Relaxed structures from a DFT study of interstitial H near the interface of SiO2 on Si(001) under 1.5% biaxial compression

They can include metastable forms and reference structures, such as a clean host or a free molecule. Learned potentials proposed many of the starting structures, and made any amorphous part.

A periodic cell (H7O69Si133, charge -1), relaxed in r2SCAN:
209
Lattice="10.7253 0 0 0 10.7253 0 0.5164 0.1638 30.357" pbc="T T T"
O 2.784 8.077 0.126
O 8.189 2.689 0.217
Si 4.387 4.029 0.628
Si 1.638 6.995 0.599
Si 3.889 9.198 0.613
Si 1.297 1.318 0.711
Si 7.156 1.542 0.793
Si 9.312 3.747 0.796
Si 7.349 7.28 0.756
Si 9.021 8.98 0.76
Si 2.795 5.316 1.829
Si 5.506 8.104 1.944
Si 2.815 0.066 1.968
Si 8.224 5.459 1.965
Si 0.117 8.103 1.984
Si 5.619 2.736 2.094
Si 8.203 10.694 2.13
Si 0.042 2.598 2.176
Si 1.485 4.033 3.331
Si 4.171 6.662 3.262
Si 4.181 1.374 3.361
Si 6.916 4.124 3.421
Si 9.589 6.707 3.395
Si 6.75 9.429 3.434
Si 1.466 9.451 3.361
Si 9.507 1.268 3.554
Si 2.824 2.705 4.725
Si 5.496 5.405 4.749
Si 2.835 8.041 4.653
Si 8.174 8.055 4.723
Si 5.466 0.05 4.804
Si 8.188 2.718 4.8
Si 0.183 5.366 4.759
Si 0.177 10.703 4.853
Si 4.165 4.039 6.106
Si 9.561 4.035 6.143
Si 1.521 6.729 6.097
Si 6.848 6.735 6.133
Si 4.131 9.377 6.107
Si 9.509 9.367 6.148
Si 1.506 1.371 6.157
Si 6.83 1.387 6.153
Si 0.15 2.7 7.529
Si 5.493 2.718 7.507
Si 2.837 5.38 7.484
Si 8.198 5.374 7.492
Si 0.154 8.036 7.484
Si 5.498 8.076 7.499
Si 2.827 10.724 7.508
Si 8.184 10.75 7.498
Si 4.173 1.356 8.864
Si 9.512 1.361 8.892
Si 1.498 4.046 8.877
Si 6.853 4.041 8.875
Si 4.175 6.707 8.871
Si 9.554 6.702 8.865
Si 1.474 9.382 8.872
Si 6.836 9.425 8.876
Si 2.841 2.694 10.23
Si 2.82 8.03 10.24
Si 8.194 8.052 10.197
Si 10.864 10.734 10.232
Si 5.513 0.055 10.26
Si 8.155 2.694 10.277
Si 5.527 5.38 10.251
Si 10.889 5.379 10.258
Si 1.513 1.333 11.583
Si 4.188 4.026 11.611
Si 9.525 4.047 11.609
Si 6.882 6.728 11.609
Si 4.172 9.394 11.573
Si 9.502 9.393 11.577
Si 6.8 1.389 11.705
Si 1.505 6.697 11.665
Si 10.883 2.677 12.907
Si 5.553 8.106 12.942
Si 2.898 5.349 13.023
Si 8.195 5.388 13.011
Si 10.836 8.069 12.954
Si 2.812 10.668 12.957
Si 8.176 10.712 12.976
Si 5.405 2.709 13.11
Si 9.626 1.26 14.257
Si 1.53 3.939 14.304
Si 4.271 6.782 14.339
Si 1.392 9.411 14.34
Si 4.04 1.26 14.429
Si 6.824 4.103 14.415
Si 9.522 6.776 14.378
Si 6.846 9.399 14.411
Si 8.252 2.631 15.519
Si 10.969 5.393 15.553
Si 2.825 8.087 15.624
Si 0.413 0.269 15.744
Si 5.737 5.696 15.831
Si 8.278 8.173 15.83
Si 5.516 10.771 15.798
Si 2.544 2.458 15.864
O 3.964 3.163 16.431
Si 9.628 3.981 16.761
Si 1.8 6.462 16.943
Si 7.19 1.215 17.029
Si 9.489 9.805 17.019
Si 3.974 9.517 17.052
Si 4.285 4.561 17.164
O 1.778 2.56 17.336
H 8.669 4.919 17.369
Si 6.905 7.071 17.444
O 8.298 0.111 17.547
O 2.927 5.403 17.49
H 3.026 10.458 17.722
Si 0.463 3.006 18.166
O 6.653 2.074 18.321
O 1.139 7.116 18.28
O 9.955 8.955 18.373
O 5.06 4.246 18.555
Si 5.315 8.428 18.585
O 10.581 1.675 18.909
O 9.509 6.371 19.147
Si 10.553 7.61 19.06
Si 6.285 3.395 19.17
H 0.891 3.993 19.182
O 7.586 4.354 19.356
Si 7.944 5.957 19.362
O 5.883 9.664 19.549
O 4.641 7.366 19.667
Si 10.484 1.296 20.462
O 5.753 2.951 20.617
O 11 7.98 20.573
O 0.52 10.622 20.775
O 8.924 1.135 20.9
O 7.681 6.367 20.942
Si 5.444 10.17 21.03
O 4.471 0.728 21.072
O 0.452 2.469 21.301
O 3.114 2.927 21.267
Si 4.399 7.438 21.268
Si 4.579 2.288 21.486
Si 10.736 9.267 21.492
O 2.899 6.961 21.613
O 4.638 8.967 21.752
O 9.134 9.393 21.759
O 6.769 10.567 21.856
Si 1.689 3.18 22.022
O 1.377 4.781 21.958
Si 8.347 10.791 21.972
O 5.403 6.499 22.11
Si 6.932 6.051 22.343
Si 2.242 5.937 22.666
O 6.952 4.485 22.791
O 0.773 9.105 22.904
O 5.087 2.523 23.016
O 3.431 5.164 23.448
O 8.679 0.616 23.45
O 1.694 2.559 23.511
O 7.552 6.901 23.586
Si 6.168 3.461 23.78
O 1.382 6.714 23.783
H 2.198 2.991 24.209
Si 0.656 8.103 24.158
O 9.848 7.768 24.47
O 7.207 2.512 24.565
Si 7.983 1.12 24.803
O 5.384 4.331 24.909
Si 8.441 7.155 24.91
Si 3.929 5.019 24.963
O 6.953 10.692 25.307
O 1.327 8.783 25.44
O 2.818 4.048 25.65
O 8.649 5.754 25.717
O 3.996 6.454 25.677
O 9.175 1.369 25.863
O 7.779 8.231 25.929
O 5.264 8.747 26.116
Si 6.734 9.414 26.273
H 2.872 10.575 26.312
O 0.741 2.648 26.493
Si 2.071 9.418 26.719
Si 4.381 7.561 26.787
Si 2.036 3.492 26.948
Si 9.968 2.221 26.97
Si 8.83 5.182 27.221
O 9.157 3.595 27.251
O 3.036 8.258 27.347
O 3.061 2.518 27.728
O 5.184 4.116 27.73
O 0.969 9.883 27.804
O 6.894 9.965 27.794
O 1.655 4.75 27.879
O 10.049 5.995 27.942
O 5.38 1.416 28.005
O 7.463 5.415 28.037
O 5.201 6.786 27.954
O 10.116 1.258 28.265
Si 4.536 2.751 28.339
Si 5.906 5.407 28.426
Si 6.098 0.204 28.82
Si 0.575 5.477 28.839
Si 10.82 10.666 28.907
O 9.746 9.634 29.544
O 1.337 6.667 29.613
O 4.99 10.044 29.598
H 7.593 7.213 29.677
O 7.116 0.884 29.856
O 4.449 3 29.935
O 10.729 4.387 29.877
O 5.74 5.261 30.036
H 2.327 2.487 30.135
O 1.008 0.378 30.159

A periodic cell (H7O69Si133, charge -1), relaxed in r2SCAN:
209
Lattice="10.7253 0 0 0 10.7253 0 0.5164 0.1638 30.357" pbc="T T T"
O 2.774 8.079 0.117
O 8.19 2.678 0.217
Si 4.37 4.035 0.617
Si 1.627 6.995 0.587
Si 3.889 9.194 0.597
Si 1.272 1.326 0.719
Si 7.148 1.53 0.776
Si 9.302 3.743 0.803
Si 7.334 7.27 0.763
Si 9.007 8.968 0.761
Si 2.781 5.319 1.827
Si 5.491 8.102 1.949
Si 2.804 0.063 1.954
Si 8.21 5.452 1.975
Si 0.106 8.094 1.982
Si 5.607 2.732 2.077
Si 8.189 10.688 2.124
Si 10.76 2.608 2.193
Si 1.476 4.046 3.343
Si 4.155 6.663 3.265
Si 4.168 1.378 3.355
Si 6.899 4.114 3.423
Si 9.577 6.705 3.403
Si 1.454 9.448 3.355
Si 6.736 9.43 3.437
Si 9.49 1.264 3.552
Si 2.817 2.713 4.73
Si 5.48 5.402 4.749
Si 2.819 8.042 4.659
Si 8.159 8.057 4.73
Si 5.451 0.053 4.807
Si 8.174 2.712 4.807
Si 0.171 5.369 4.776
Si 0.16 10.699 4.851
Si 1.488 1.374 6.149
Si 4.153 4.05 6.124
Si 1.507 6.737 6.114
Si 6.83 6.733 6.134
Si 4.114 9.381 6.113
Si 6.814 1.387 6.167
Si 9.548 4.028 6.153
Si 9.493 9.369 6.159
Si 0.143 2.692 7.542
Si 5.481 2.723 7.523
Si 2.827 5.397 7.51
Si 8.181 5.37 7.491
Si 0.136 8.04 7.502
Si 5.481 8.075 7.505
Si 2.801 10.732 7.507
Si 8.169 10.752 7.518
Si 4.138 1.366 8.865
Si 9.507 1.356 8.918
Si 1.491 4.046 8.889
Si 6.848 4.046 8.89
Si 4.162 6.732 8.909
Si 9.531 6.694 8.869
Si 1.452 9.398 8.885
Si 6.813 9.422 8.888
Si 8.17 8.041 10.204
Si 5.468 0.058 10.25
Si 2.832 2.707 10.261
Si 8.162 2.705 10.297
Si 5.521 5.385 10.268
Si 10.866 5.365 10.26
Si 2.799 8.079 10.274
Si 10.851 10.728 10.278
Si 1.487 1.363 11.623
Si 4.191 4.04 11.644
Si 1.481 6.697 11.644
Si 6.868 6.727 11.637
Si 9.475 9.36 11.601
Si 4.13 9.462 11.635
Si 6.764 1.39 11.669
Si 9.534 4.044 11.658
Si 5.507 8.113 12.936
Si 8.086 10.681 12.93
Si 10.885 2.681 12.997
Si 2.871 5.378 13.01
Si 8.203 5.393 13.044
Si 10.788 7.994 12.975
Si 2.81 0.071 13.059
Si 5.472 2.749 13.127
Si 9.423 1.308 14.209
Si 4.236 6.792 14.335
Si 1.406 9.353 14.267
Si 1.528 4.024 14.362
Si 6.785 9.39 14.408
Si 4.113 1.41 14.536
Si 6.89 4.094 14.479
Si 9.533 6.693 14.485
Si 2.776 8.079 15.622
Si 10.715 10.646 15.567
Si 8.315 2.697 15.706
Si 10.886 5.255 15.76
Si 5.715 5.677 15.793
Si 8.143 8.071 15.814
Si 5.491 10.758 15.826
Si 2.947 2.95 15.928
O 0.959 1.006 16.303
Si 4.164 4.576 17.011
Si 1.737 6.495 16.977
Si 3.918 9.505 17.047
Si 7.147 1.193 17.066
Si 9.264 9.634 17.089
Si 9.741 3.805 17.171
Si 0.647 2.165 17.426
O 2.202 2.709 17.418
O 3.003 5.612 17.538
Si 6.817 7.017 17.454
O 8.199 10.773 17.608
H 2.988 10.447 17.732
O 4.918 4.018 18.344
O 1.089 7.207 18.294
O 6.587 1.964 18.398
O 9.808 8.906 18.46
Si 5.25 8.399 18.578
O 10.981 1.301 18.762
Si 6.171 3.354 19.101
Si 10.495 7.588 19.119
O 7.433 4.36 19.234
H 1.565 4.572 19.212
O 9.473 6.332 19.167
H 0.833 4.529 19.321
Si 7.904 5.915 19.328
O 5.837 9.663 19.484
O 4.607 7.372 19.707
Si 10.652 1.232 20.325
O 5.66 3.053 20.592
O 10.962 7.972 20.623
O 9.062 1.103 20.686
O 7.636 6.296 20.917
O 0.645 10.617 20.906
O 4.471 0.753 21.022
O 0.483 2.551 21.046
Si 5.469 10.212 20.966
O 3.093 2.947 21.301
Si 4.41 7.481 21.313
Si 4.553 2.305 21.477
Si 10.768 9.268 21.558
O 2.903 7.046 21.695
O 6.833 10.676 21.682
Si 8.41 0.162 21.837
O 4.726 9.008 21.762
O 9.17 9.458 21.794
Si 1.626 3.229 21.937
O 1.363 4.841 21.922
O 5.394 6.51 22.142
Si 6.915 6.017 22.338
Si 2.241 5.954 22.679
O 6.927 4.456 22.801
O 5.091 2.486 23.004
O 0.784 9.058 22.971
O 8.667 0.816 23.293
O 1.481 2.591 23.417
O 3.422 5.136 23.424
O 7.565 6.864 23.568
Si 6.143 3.437 23.792
O 1.393 6.671 23.846
H 1.969 2.989 24.143
Si 0.65 8.052 24.216
O 9.841 7.709 24.493
O 7.161 2.501 24.62
Si 8.004 1.132 24.72
O 5.348 4.306 24.912
Si 3.901 5.006 24.946
Si 8.428 7.102 24.91
O 7.047 10.621 25.187
O 1.283 8.73 25.518
O 2.775 4.052 25.629
O 8.615 5.697 25.714
O 3.988 6.448 25.651
O 9.208 1.35 25.777
O 7.768 8.175 25.935
O 5.274 8.749 26.055
Si 6.755 9.402 26.211
H 2.847 10.557 26.288
O 0.74 2.625 26.478
Si 4.407 7.558 26.746
Si 2.079 9.397 26.747
Si 9.965 2.181 26.925
Si 2.026 3.479 26.936
O 9.148 3.546 27.235
Si 8.822 5.133 27.216
O 3.082 8.258 27.348
O 3.058 2.506 27.706
O 5.17 4.115 27.722
O 6.889 9.997 27.721
O 1.65 4.723 27.89
O 10.045 5.955 27.92
O 5.25 6.787 27.901
O 1.024 9.864 27.874
O 5.369 1.417 28.004
O 7.472 5.363 28.063
O 10.092 1.2 28.209
Si 4.524 2.751 28.331
Si 5.907 5.399 28.412
Si 6.103 0.198 28.79
Si 0.568 5.461 28.835
Si 10.805 10.648 28.914
O 9.731 9.606 29.539
O 1.327 6.662 29.599
O 5.016 10.018 29.58
H 7.58 7.2 29.685
O 7.126 0.872 29.829
O 4.426 3.006 29.927
O 10.72 4.388 29.889
O 5.706 5.276 30.022
H 2.305 2.475 30.124
O 0.925 0.409 30.196

A periodic cell (H7O69Si133, charge +1), relaxed in HSE06:
209
Lattice="10.7253 0 0 0 10.7253 0 0.5164 0.1638 30.357" pbc="T T T"
O 2.789 8.053 0.167
O 8.19 2.673 0.254
Si 4.363 4.039 0.62
Si 1.638 6.975 0.618
Si 3.894 9.171 0.643
Si 1.28 1.277 0.723
Si 7.15 1.523 0.794
Si 9.308 3.728 0.83
Si 7.346 7.255 0.801
Si 9.014 8.959 0.788
Si 2.794 5.312 1.862
Si 2.804 0.037 1.986
Si 8.22 5.436 2.004
Si 0.111 8.082 2.002
Si 5.503 8.082 1.983
Si 5.603 2.727 2.079
Si 8.193 10.681 2.146
Si 0.048 2.576 2.196
Si 1.482 4.02 3.349
Si 4.167 6.647 3.295
Si 4.176 1.363 3.359
Si 6.898 4.099 3.435
Si 9.588 6.691 3.418
Si 1.458 9.43 3.381
Si 6.747 9.417 3.455
Si 9.503 1.251 3.569
Si 2.826 2.692 4.73
Si 2.83 8.029 4.676
Si 8.172 8.044 4.736
Si 5.46 0.046 4.811
Si 8.183 2.704 4.811
Si 0.183 5.351 4.778
Si 5.492 5.387 4.77
Si 0.173 10.689 4.87
Si 4.158 4.022 6.121
Si 1.517 6.717 6.115
Si 6.846 6.724 6.142
Si 4.13 9.372 6.119
Si 1.509 1.366 6.164
Si 6.826 1.374 6.164
Si 9.555 4.024 6.156
Si 9.505 9.354 6.16
Si 0.157 2.695 7.538
Si 5.492 2.707 7.517
Si 2.834 5.368 7.494
Si 8.198 5.37 7.502
Si 0.148 8.025 7.495
Si 5.499 8.07 7.506
Si 2.827 10.721 7.516
Si 8.182 10.739 7.505
Si 4.176 1.346 8.876
Si 9.52 1.349 8.89
Si 6.849 4.037 8.876
Si 1.494 4.051 8.896
Si 4.175 6.698 8.87
Si 9.545 6.702 8.88
Si 1.47 9.379 8.871
Si 6.841 9.414 8.886
Si 2.849 2.698 10.234
Si 2.815 8.025 10.227
Si 8.192 8.049 10.223
Si 10.858 10.717 10.239
Si 8.17 2.694 10.258
Si 5.534 5.385 10.251
Si 10.881 5.39 10.277
Si 5.519 10.767 10.267
Si 1.506 1.335 11.566
Si 4.194 4.038 11.61
Si 9.5 4.061 11.612
Si 6.876 6.723 11.629
Si 4.183 9.358 11.562
Si 9.507 9.385 11.61
Si 6.837 1.382 11.681
Si 1.496 6.727 11.673
Si 10.877 2.691 12.879
Si 2.83 10.671 12.903
Si 2.904 5.387 12.999
Si 8.189 5.397 13.04
Si 5.54 8.084 12.968
Si 10.822 8.066 13.017
Si 8.166 10.696 12.998
Si 5.495 2.751 13.064
Si 9.553 1.362 14.249
Si 1.479 4.024 14.249
Si 4.181 1.224 14.289
Si 1.487 9.402 14.342
Si 9.511 6.747 14.448
Si 4.251 6.764 14.372
Si 6.832 9.384 14.428
Si 6.833 4.121 14.468
Si 2.634 2.425 15.502
Si 8.243 2.68 15.637
Si 10.957 0.14 15.671
Si 10.944 5.363 15.666
Si 2.832 8.068 15.683
Si 5.498 10.748 15.809
Si 5.616 5.591 15.886
Si 8.215 8.131 15.861
O 1.366 1.434 16.373
O 3.505 3.061 16.719
Si 9.845 3.767 16.908
Si 1.746 6.495 17.018
Si 7.127 1.214 17.051
Si 3.963 9.516 17.086
Si 9.372 9.76 17.133
Si 4.112 4.484 17.253
Si 6.813 7.023 17.469
O 8.216 0.102 17.578
O 2.856 5.447 17.601
Si 0.684 2.297 17.749
H 2.998 10.457 17.724
H 9.36 4.282 18.185
O 6.572 2.07 18.316
O 1.044 7.17 18.309
H 1.835 2.889 18.432
O 9.875 8.976 18.471
O 4.93 4.15 18.594
Si 5.278 8.42 18.631
O 10.727 1.175 18.703
Si 6.216 3.378 19.191
O 9.416 6.407 19.164
Si 10.482 7.625 19.151
O 7.481 4.388 19.265
Si 7.863 5.97 19.409
O 5.88 9.665 19.529
O 4.606 7.386 19.717
Si 10.614 1.199 20.338
O 10.952 7.993 20.642
O 5.787 2.929 20.655
O 9.065 1.155 20.806
O 0.595 2.564 20.789
O 0.648 10.615 20.9
O 7.626 6.305 20.988
Si 5.492 10.193 21.022
O 4.475 0.716 21.053
O 3.166 2.944 21.23
Si 4.406 7.468 21.335
Si 4.594 2.264 21.509
Si 10.774 9.28 21.6
O 1.415 4.843 21.738
O 2.891 7.068 21.686
O 6.845 10.675 21.73
Si 1.671 3.237 21.792
O 4.76 8.979 21.792
O 9.183 9.489 21.823
Si 8.41 0.177 21.936
O 5.367 6.465 22.136
Si 6.884 6 22.408
Si 2.201 5.945 22.619
O 6.897 4.436 22.835
O 5.069 2.465 23.039
O 0.794 9.071 22.998
O 1.407 2.58 23.237
O 8.647 0.811 23.386
O 3.345 5.131 23.41
O 7.501 6.848 23.635
O 1.261 6.619 23.73
Si 6.105 3.429 23.839
H 1.82 2.942 24.024
Si 0.607 8.013 24.205
O 9.782 7.735 24.445
O 7.118 2.502 24.67
Si 7.959 1.135 24.806
O 5.276 4.313 24.907
Si 3.826 5.008 24.939
Si 8.406 7.111 24.952
O 7 10.625 25.24
O 1.266 8.596 25.53
O 2.705 4.051 25.61
O 3.922 6.452 25.633
O 8.644 5.719 25.755
O 9.156 1.356 25.857
O 7.763 8.191 25.968
O 5.26 8.716 26.06
H 2.761 10.51 26.214
Si 6.722 9.391 26.251
O 0.719 2.602 26.486
Si 4.375 7.538 26.744
Si 2.035 9.348 26.733
Si 1.999 3.469 26.936
Si 9.952 2.184 26.98
O 9.159 3.561 27.281
Si 8.828 5.146 27.259
O 3.07 8.257 27.36
O 3.055 2.517 27.692
O 5.197 4.082 27.732
O 0.972 9.833 27.844
O 6.846 9.976 27.759
O 1.62 4.703 27.896
O 5.213 6.745 27.881
O 10.04 5.964 27.981
O 5.337 1.397 28.057
O 7.465 5.38 28.077
O 10.104 1.2 28.256
Si 4.509 2.746 28.346
Si 5.899 5.384 28.414
Si 6.087 0.188 28.833
Si 0.57 5.449 28.867
Si 10.804 10.621 28.924
O 1.355 6.628 29.635
O 9.731 9.594 29.57
O 5.021 10.011 29.646
H 7.587 7.175 29.727
O 7.124 0.867 29.854
O 4.383 3.03 29.935
O 10.73 4.383 29.93
O 5.694 5.276 30.025
H 2.326 2.422 30.135
O 0.961 0.349 30.194

A periodic cell (H7O69Si133, charge -1), relaxed in HSE06:
209
Lattice="10.7253 0 0 0 10.7253 0 0.5164 0.1638 30.357" pbc="T T T"
O 2.79 8.063 0.157
O 8.196 2.672 0.253
Si 4.365 4.049 0.618
Si 1.641 6.982 0.619
Si 3.899 9.18 0.635
Si 1.274 1.298 0.724
Si 7.149 1.525 0.794
Si 9.307 3.733 0.839
Si 7.347 7.26 0.806
Si 9.014 8.966 0.788
Si 2.794 5.317 1.862
Si 2.798 0.042 1.979
Si 8.218 5.439 2.011
Si 0.11 8.082 2.001
Si 5.502 8.09 1.984
Si 5.599 2.729 2.076
Si 8.188 10.682 2.147
Si 0.047 2.586 2.208
Si 4.167 6.651 3.296
Si 4.171 1.367 3.365
Si 1.486 4.027 3.361
Si 6.895 4.096 3.437
Si 9.589 6.693 3.427
Si 1.457 9.429 3.378
Si 6.746 9.419 3.464
Si 9.498 1.25 3.57
Si 2.828 2.698 4.747
Si 2.826 8.028 4.678
Si 8.171 8.044 4.749
Si 5.456 0.045 4.822
Si 8.177 2.697 4.816
Si 0.185 5.354 4.794
Si 5.489 5.386 4.77
Si 0.166 10.681 4.867
Si 4.165 4.033 6.141
Si 1.521 6.721 6.133
Si 6.841 6.716 6.149
Si 4.122 9.367 6.125
Si 1.499 1.355 6.159
Si 6.824 1.372 6.181
Si 9.553 4.013 6.16
Si 9.505 9.351 6.176
Si 0.15 2.674 7.54
Si 5.494 2.708 7.538
Si 2.845 5.383 7.522
Si 8.191 5.354 7.504
Si 0.148 8.023 7.517
Si 5.489 8.059 7.512
Si 2.809 10.713 7.518
Si 8.181 10.735 7.528
Si 4.15 1.345 8.87
Si 9.524 1.338 8.922
Si 1.499 4.028 8.88
Si 6.861 4.029 8.907
Si 4.181 6.714 8.924
Si 9.541 6.675 8.878
Si 1.466 9.38 8.9
Si 6.824 9.402 8.89
Si 2.834 2.688 10.248
Si 8.173 8.017 10.207
Si 8.182 2.684 10.302
Si 10.885 5.345 10.254
Si 5.541 5.368 10.29
Si 2.816 8.059 10.284
Si 10.864 10.716 10.288
Si 5.483 10.762 10.251
Si 1.511 1.35 11.627
Si 4.188 4.01 11.634
Si 1.494 6.667 11.641
Si 9.483 9.336 11.592
Si 4.156 9.441 11.637
Si 6.786 1.367 11.666
Si 9.559 4.026 11.655
Si 6.89 6.711 11.664
Si 8.093 10.645 12.933
Si 10.91 2.676 13
Si 2.906 5.371 13.009
Si 10.817 7.991 12.954
Si 5.504 8.079 12.956
Si 2.829 10.771 13.048
Si 5.475 2.718 13.104
Si 8.252 5.373 13.054
Si 9.466 1.261 14.19
Si 1.497 9.274 14.245
Si 1.578 4.009 14.363
Si 6.867 4.098 14.438
Si 4.178 6.827 14.368
Si 6.786 9.363 14.419
Si 4.159 1.352 14.527
Si 9.578 6.699 14.489
Si 10.769 10.556 15.499
Si 8.176 2.564 15.618
Si 2.542 7.816 15.703
Si 0.291 5.335 15.758
Si 5.71 5.693 15.754
Si 8.152 8.034 15.807
Si 3.018 2.917 15.888
Si 5.437 10.646 15.876
O 1.066 0.849 16.274
Si 9.882 3.577 16.784
Si 4.237 4.53 16.992
Si 3.789 9.321 16.967
Si 9.318 9.576 17.04
Si 7.129 1.072 17.084
Si 0.768 2.007 17.363
O 2.282 2.612 17.377
Si 6.802 7.011 17.441
O 3.14 5.553 17.646
O 8.253 10.707 17.567
Si 1.521 5.718 17.72
H 2.954 10.304 17.714
H 9.452 3.995 18.128
O 5.045 3.875 18.239
O 6.728 1.89 18.445
O 9.904 8.876 18.406
O 1.144 7.11 18.487
Si 5.203 8.388 18.535
O 10.987 1.284 18.723
H 1.069 4.652 18.651
Si 6.277 3.3 19.075
O 7.509 4.35 19.17
O 9.452 6.345 19.166
Si 10.503 7.586 19.175
Si 7.882 5.928 19.328
O 5.769 9.705 19.385
O 4.683 7.374 19.742
Si 10.696 1.291 20.297
O 5.738 3.078 20.57
O 9.117 1.231 20.698
O 10.877 8.031 20.685
O 4.461 0.814 20.948
O 0.583 2.644 20.888
O 7.605 6.262 20.917
Si 5.47 10.282 20.866
O 0.654 10.678 20.912
O 3.162 3.045 21.251
Si 4.471 7.555 21.334
Si 4.595 2.351 21.43
O 6.845 10.794 21.519
Si 10.737 9.356 21.581
O 2.951 7.169 21.714
O 4.794 9.09 21.731
Si 8.396 0.287 21.802
Si 1.678 3.342 21.821
O 1.428 4.953 21.751
O 9.148 9.586 21.802
O 5.428 6.604 22.218
Si 6.929 6.042 22.369
Si 2.235 6.046 22.614
O 6.899 4.49 22.847
O 5.104 2.499 22.968
O 0.737 9.157 23.001
O 8.56 0.927 23.273
O 1.446 2.732 23.299
O 3.363 5.206 23.409
O 7.662 6.87 23.561
O 1.311 6.721 23.744
Si 6.098 3.46 23.809
H 1.896 3.114 24.054
Si 0.651 8.111 24.213
O 9.86 7.797 24.595
Si 7.949 1.178 24.733
O 7.084 2.536 24.685
O 5.26 4.318 24.897
Si 3.832 5.05 24.93
Si 8.455 7.135 24.94
O 7.03 10.642 25.199
O 1.388 8.739 25.482
O 2.697 4.105 25.605
O 8.648 5.736 25.747
O 3.946 6.478 25.652
O 9.179 1.39 25.759
O 7.731 8.19 25.934
O 5.252 8.763 26.062
Si 6.729 9.42 26.218
H 2.85 10.59 26.364
O 0.732 2.612 26.477
Si 4.395 7.567 26.754
Si 2.089 9.404 26.766
Si 9.952 2.185 26.921
Si 2.006 3.489 26.922
O 9.161 3.561 27.245
Si 8.836 5.148 27.241
O 3.087 8.271 27.385
O 3.074 2.535 27.661
O 5.206 4.106 27.723
O 6.861 10.009 27.728
O 1.626 4.702 27.907
O 5.249 6.775 27.882
O 0.974 9.829 27.852
O 10.05 5.958 27.969
O 5.343 1.414 28.05
O 7.48 5.377 28.074
O 10.073 1.178 28.184
Si 4.519 2.766 28.332
Si 5.915 5.4 28.413
Si 6.096 0.199 28.82
Si 0.572 5.449 28.871
Si 10.789 10.636 28.905
O 1.357 6.632 29.632
O 9.727 9.607 29.567
O 5.035 10.011 29.628
H 7.594 7.18 29.73
O 7.131 0.877 29.842
O 4.385 3.05 29.918
O 10.724 4.388 29.931
O 5.701 5.285 30.02
O 0.936 0.41 30.161
H 2.338 2.447 30.151
